Relaxed structures from a DFT study of cyclo[C(CH2CH3)CH2CH2CH2CH2] adsorbed on Al-terminated RuAl(100)

They can include metastable forms and reference structures, such as a clean host or a free molecule. Learned potentials proposed many of the starting structures, and made any amorphous part.

A slab (Al48C7H13Ru36), relaxed in rev-vdW-DF2 with the first 48 atoms held:
104
Lattice="10.7907 0 0 -4.1503 9.9606 0 0 0 27.5" pbc="T T F"
Al 0 0 6
Al 4.15 0.83 6
Al 8.3 1.66 6
Al 1.66 2.49 6
Al 5.81 3.32 6
Al -0.83 4.15 6
Al 3.32 4.98 6
Al 7.471 5.81 6
Al 0.83 6.64 6
Al 4.98 7.471 6
Al -1.66 8.3 6
Al 2.49 9.131 6
Ru 2.075 0.415 7.496
Ru 6.225 1.245 7.496
Ru -0.415 2.075 7.496
Ru 3.735 2.905 7.496
Ru 7.886 3.735 7.496
Ru 1.245 4.565 7.496
Ru 5.395 5.395 7.496
Ru -1.245 6.225 7.496
Ru 2.905 7.056 7.496
Ru 7.055 7.886 7.496
Ru 0.415 8.716 7.496
Ru 4.565 9.546 7.496
Al 0 0 8.993
Al 4.15 0.83 8.993
Al 8.3 1.66 8.993
Al 1.66 2.49 8.993
Al 5.81 3.32 8.993
Al -0.83 4.15 8.993
Al 3.32 4.98 8.993
Al 7.471 5.81 8.993
Al 0.83 6.64 8.993
Al 4.98 7.471 8.993
Al -1.66 8.3 8.993
Al 2.49 9.131 8.993
Ru 2.075 0.415 10.489
Ru 6.225 1.245 10.489
Ru -0.415 2.075 10.489
Ru 3.735 2.905 10.489
Ru 7.886 3.735 10.489
Ru 1.245 4.565 10.489
Ru 5.395 5.395 10.489
Ru -1.245 6.225 10.489
Ru 2.905 7.056 10.489
Ru 7.055 7.886 10.489
Ru 0.415 8.716 10.489
Ru 4.565 9.546 10.489
Al -0.001 0.003 11.966
Al 4.154 0.836 11.972
Al 8.301 1.662 11.973
Al 1.669 2.494 11.974
Al 5.809 3.321 11.993
Al -0.842 4.145 11.974
Al 3.321 4.979 11.973
Al 7.468 5.804 11.972
Al 0.832 6.64 11.966
Al 4.98 7.46 11.972
Al -1.66 8.301 11.965
Al 2.49 9.141 11.973
Ru 2.076 0.412 13.524
Ru 6.224 1.273 13.537
Ru -0.409 2.074 13.531
Ru 3.759 2.91 13.544
Ru 7.859 3.726 13.545
Ru 1.237 4.567 13.527
Ru 5.399 5.372 13.538
Ru -1.245 6.228 13.522
Ru 2.901 7.06 13.529
Ru 7.058 7.888 13.518
Ru 0.412 8.715 13.521
Ru 4.57 9.54 13.526
Al 0.001 -0.001 14.798
Al 4.154 0.832 14.789
Al 8.297 1.658 14.792
Al 1.685 2.495 14.787
Al -0.853 4.146 14.786
Al 3.317 4.98 14.788
Al 7.466 5.81 14.783
Al 0.829 6.643 14.797
Al 4.986 7.449 14.782
Al -1.659 8.3 14.796
Al 2.486 9.154 14.781
Al 5.795 3.324 15.1
H 5.005 1.229 16.862
H 3.726 4.379 17.035
H 7.903 1.632 17.211
C 5.638 3.341 17.187
H 7.742 4.092 17.197
H 5.118 5.443 17.288
C 4.685 4.476 17.606
C 5.155 1.956 17.701
C 7.037 3.53 17.838
C 7.532 2.117 18.142
H 4.18 1.999 18.212
H 6.345 0.298 18.575
C 6.265 1.396 18.612
H 6.967 4.092 18.789
H 8.361 2.082 18.866
C 4.303 4.574 19.088
H 3.623 5.423 19.255
H 3.791 3.667 19.442
H 6.061 1.674 19.661
H 5.186 4.73 19.725

A slab (Al48C7H13Ru36), relaxed in rev-vdW-DF2 with the first 48 atoms held:
104
Lattice="10.7907 0 0 -4.1503 9.9606 0 0 0 27.5" pbc="T T F"
Al 0 0 6
Al 4.15 0.83 6
Al 8.3 1.66 6
Al 1.66 2.49 6
Al 5.81 3.32 6
Al -0.83 4.15 6
Al 3.32 4.98 6
Al 7.471 5.81 6
Al 0.83 6.64 6
Al 4.98 7.471 6
Al -1.66 8.3 6
Al 2.49 9.131 6
Ru 2.075 0.415 7.496
Ru 6.225 1.245 7.496
Ru -0.415 2.075 7.496
Ru 3.735 2.905 7.496
Ru 7.886 3.735 7.496
Ru 1.245 4.565 7.496
Ru 5.395 5.395 7.496
Ru -1.245 6.225 7.496
Ru 2.905 7.056 7.496
Ru 7.055 7.886 7.496
Ru 0.415 8.716 7.496
Ru 4.565 9.546 7.496
Al 0 0 8.993
Al 4.15 0.83 8.993
Al 8.3 1.66 8.993
Al 1.66 2.49 8.993
Al 5.81 3.32 8.993
Al -0.83 4.15 8.993
Al 3.32 4.98 8.993
Al 7.471 5.81 8.993
Al 0.83 6.64 8.993
Al 4.98 7.471 8.993
Al -1.66 8.3 8.993
Al 2.49 9.131 8.993
Ru 2.075 0.415 10.489
Ru 6.225 1.245 10.489
Ru -0.415 2.075 10.489
Ru 3.735 2.905 10.489
Ru 7.886 3.735 10.489
Ru 1.245 4.565 10.489
Ru 5.395 5.395 10.489
Ru -1.245 6.225 10.489
Ru 2.905 7.056 10.489
Ru 7.055 7.886 10.489
Ru 0.415 8.716 10.489
Ru 4.565 9.546 10.489
Al 0.001 0 11.966
Al 4.151 0.82 11.974
Al 8.3 1.66 11.965
Al 1.66 2.502 11.974
Al 5.808 3.319 11.967
Al -0.826 4.156 11.973
Al 3.318 4.98 11.973
Al 7.482 5.814 11.972
Al 0.829 6.64 11.992
Al 4.97 7.467 11.972
Al -1.658 8.3 11.972
Al 2.486 9.126 11.972
Ru 2.07 0.422 13.528
Ru 6.228 1.245 13.525
Ru -0.418 2.074 13.523
Ru 3.739 2.9 13.534
Ru 7.886 3.732 13.521
Ru 1.241 4.591 13.543
Ru 5.403 5.393 13.526
Ru -1.219 6.232 13.543
Ru 2.88 7.05 13.537
Ru 7.048 7.887 13.524
Ru 0.419 8.691 13.542
Ru 4.565 9.549 13.52
Al 4.155 0.805 14.787
Al 8.3 1.66 14.797
Al 1.654 2.515 14.786
Al 5.813 3.319 14.798
Al -0.828 4.156 14.79
Al 3.321 4.983 14.788
Al 7.492 5.814 14.781
Al 4.957 7.466 14.781
Al -1.658 8.301 14.782
Al 2.49 9.124 14.789
Al 6.638 9.959 14.797
Al 0.836 6.642 15.104
H 3.001 5.667 16.919
H -1.569 7.765 17.137
H 2.42 8.261 17.127
C 1.022 6.591 17.169
H -0.735 5.313 17.314
H 1.794 4.565 17.624
C 2.13 5.614 17.62
C 1.567 7.908 17.756
H 0.835 8.731 17.769
C -0.284 6.154 17.883
C -1.341 7.234 18.083
H -2.289 6.81 18.446
H -1.017 8.001 18.803
H -0.056 5.724 18.88
C 2.633 6.1 19.009
H 3.732 6.05 19.067
C 2.117 7.553 19.15
H 2.898 8.251 19.488
H 2.249 5.458 19.815
H 1.303 7.601 19.892

A slab (Al48C7H13Ru36), relaxed in rev-vdW-DF2 with the first 48 atoms held:
104
Lattice="10.7907 0 0 -4.1503 9.9606 0 0 0 27.5" pbc="T T F"
Al 0 0 6
Al 4.15 0.83 6
Al 8.3 1.66 6
Al 1.66 2.49 6
Al 5.81 3.32 6
Al -0.83 4.15 6
Al 3.32 4.98 6
Al 7.471 5.81 6
Al 0.83 6.64 6
Al 4.98 7.471 6
Al -1.66 8.3 6
Al 2.49 9.131 6
Ru 2.075 0.415 7.496
Ru 6.225 1.245 7.496
Ru -0.415 2.075 7.496
Ru 3.735 2.905 7.496
Ru 7.886 3.735 7.496
Ru 1.245 4.565 7.496
Ru 5.395 5.395 7.496
Ru -1.245 6.225 7.496
Ru 2.905 7.056 7.496
Ru 7.055 7.886 7.496
Ru 0.415 8.716 7.496
Ru 4.565 9.546 7.496
Al 0 0 8.993
Al 4.15 0.83 8.993
Al 8.3 1.66 8.993
Al 1.66 2.49 8.993
Al 5.81 3.32 8.993
Al -0.83 4.15 8.993
Al 3.32 4.98 8.993
Al 7.471 5.81 8.993
Al 0.83 6.64 8.993
Al 4.98 7.471 8.993
Al -1.66 8.3 8.993
Al 2.49 9.131 8.993
Ru 2.075 0.415 10.489
Ru 6.225 1.245 10.489
Ru -0.415 2.075 10.489
Ru 3.735 2.905 10.489
Ru 7.886 3.735 10.489
Ru 1.245 4.565 10.489
Ru 5.395 5.395 10.489
Ru -1.245 6.225 10.489
Ru 2.905 7.056 10.489
Ru 7.055 7.886 10.489
Ru 0.415 8.716 10.489
Ru 4.565 9.546 10.489
Al 4.148 0.823 11.972
Al 8.302 1.659 11.966
Al 1.66 2.479 11.971
Al 5.811 3.321 11.965
Al -0.831 4.161 11.973
Al 3.32 4.983 11.966
Al 7.474 5.816 11.973
Al 0.83 6.642 11.973
Al 4.989 7.474 11.974
Al -1.661 8.3 11.992
Al 2.478 9.126 11.975
Al -4.149 9.959 11.973
Ru 2.079 0.391 13.537
Ru 6.225 1.247 13.523
Ru -0.419 2.08 13.529
Ru 3.738 2.907 13.518
Ru 7.883 3.735 13.521
Ru 1.25 4.559 13.524
Ru 5.395 5.393 13.525
Ru -1.247 6.253 13.539
Ru 2.912 7.054 13.532
Ru 7.078 7.891 13.543
Ru 0.387 8.707 13.545
Ru 4.556 9.547 13.528
Al 10.788 -0.001 14.789
Al 4.145 0.829 14.784
Al 8.3 1.663 14.797
Al 1.665 2.468 14.781
Al 5.811 3.32 14.796
Al -0.834 4.173 14.78
Al 3.321 4.979 14.797
Al 7.473 5.812 14.79
Al 0.827 6.636 14.79
Al 5.006 7.476 14.788
Al 2.467 9.126 14.786
Al -1.678 8.301 15.102
H -2.565 6.218 16.844
H -3.665 9.493 17.044
C -1.845 8.299 17.185
H 0.332 8.808 17.202
H 1.954 0.476 17.318
H 0.235 6.349 17.333
C -2.703 9.502 17.62
C -2.453 6.958 17.68
C -0.439 8.358 17.852
H 7.324 7.068 18.096
C -0.106 6.911 18.229
H -1.491 5.252 18.721
C -1.458 6.353 18.686
H -0.459 8.967 18.775
H 0.69 6.824 18.984
C -3.083 9.602 19.102
H 0.457 0.539 19.285
H 7.124 8.732 19.437
H -1.68 6.724 19.701
H -2.192 9.674 19.744

A slab (Al48C7H13Ru36), relaxed in rev-vdW-DF2 with the first 48 atoms held:
104
Lattice="10.7907 0 0 -4.1503 9.9606 0 0 0 27.5" pbc="T T F"
Al 0 0 6
Al 4.15 0.83 6
Al 8.3 1.66 6
Al 1.66 2.49 6
Al 5.81 3.32 6
Al -0.83 4.15 6
Al 3.32 4.98 6
Al 7.471 5.81 6
Al 0.83 6.64 6
Al 4.98 7.471 6
Al -1.66 8.3 6
Al 2.49 9.131 6
Ru 2.075 0.415 7.496
Ru 6.225 1.245 7.496
Ru -0.415 2.075 7.496
Ru 3.735 2.905 7.496
Ru 7.886 3.735 7.496
Ru 1.245 4.565 7.496
Ru 5.395 5.395 7.496
Ru -1.245 6.225 7.496
Ru 2.905 7.056 7.496
Ru 7.055 7.886 7.496
Ru 0.415 8.716 7.496
Ru 4.565 9.546 7.496
Al 0 0 8.993
Al 4.15 0.83 8.993
Al 8.3 1.66 8.993
Al 1.66 2.49 8.993
Al 5.81 3.32 8.993
Al -0.83 4.15 8.993
Al 3.32 4.98 8.993
Al 7.471 5.81 8.993
Al 0.83 6.64 8.993
Al 4.98 7.471 8.993
Al -1.66 8.3 8.993
Al 2.49 9.131 8.993
Ru 2.075 0.415 10.489
Ru 6.225 1.245 10.489
Ru -0.415 2.075 10.489
Ru 3.735 2.905 10.489
Ru 7.886 3.735 10.489
Ru 1.245 4.565 10.489
Ru 5.395 5.395 10.489
Ru -1.245 6.225 10.489
Ru 2.905 7.056 10.489
Ru 7.055 7.886 10.489
Ru 0.415 8.716 10.489
Ru 4.565 9.546 10.489
Al -0.001 0.001 11.966
Al 4.152 0.835 11.971
Al 8.299 1.661 11.973
Al 1.671 2.494 11.974
Al 5.813 3.321 11.992
Al -0.839 4.146 11.973
Al 3.318 4.98 11.973
Al 7.466 5.804 11.972
Al 0.83 6.638 11.967
Al 4.98 7.46 11.972
Al -1.66 8.3 11.965
Al 2.49 9.142 11.972
Ru 2.076 0.413 13.524
Ru 6.22 1.27 13.536
Ru -0.406 2.072 13.527
Ru 3.763 2.914 13.539
Ru 7.863 3.728 13.546
Ru 1.238 4.566 13.532
Ru 5.394 5.37 13.537
Ru -1.246 6.228 13.524
Ru 2.898 7.062 13.526
Ru 7.057 7.886 13.521
Ru 0.412 8.714 13.521
Ru 4.569 9.539 13.528
Al 4.157 0.836 14.787
Al 8.304 1.657 14.789
Al 1.685 2.495 14.784
Al -0.854 4.144 14.787
Al 3.322 4.982 14.791
Al 7.467 5.81 14.784
Al 0.827 6.641 14.798
Al 4.983 7.446 14.784
Al -1.662 8.3 14.796
Al 2.484 9.156 14.783
Al -4.149 9.958 14.796
Al 5.833 3.326 15.095
H 7.54 1.82 16.908
H 6.873 5.406 16.888
C 5.966 3.365 17.176
H 4.008 2.418 17.295
H 3.963 4.17 17.404
H 8.802 4.139 17.52
C 6.849 2.206 17.705
C 4.534 3.281 17.75
C 6.694 4.641 17.687
H 6.262 1.321 18.005
C 8.026 4.194 18.309
H 6.081 5.188 18.426
C 7.733 2.78 18.819
H 8.643 2.187 19
H 8.397 4.881 19.084
C 4.386 3.177 19.272
H 3.323 3.16 19.557
H 4.844 2.254 19.658
H 7.171 2.829 19.766
H 4.854 4.026 19.794
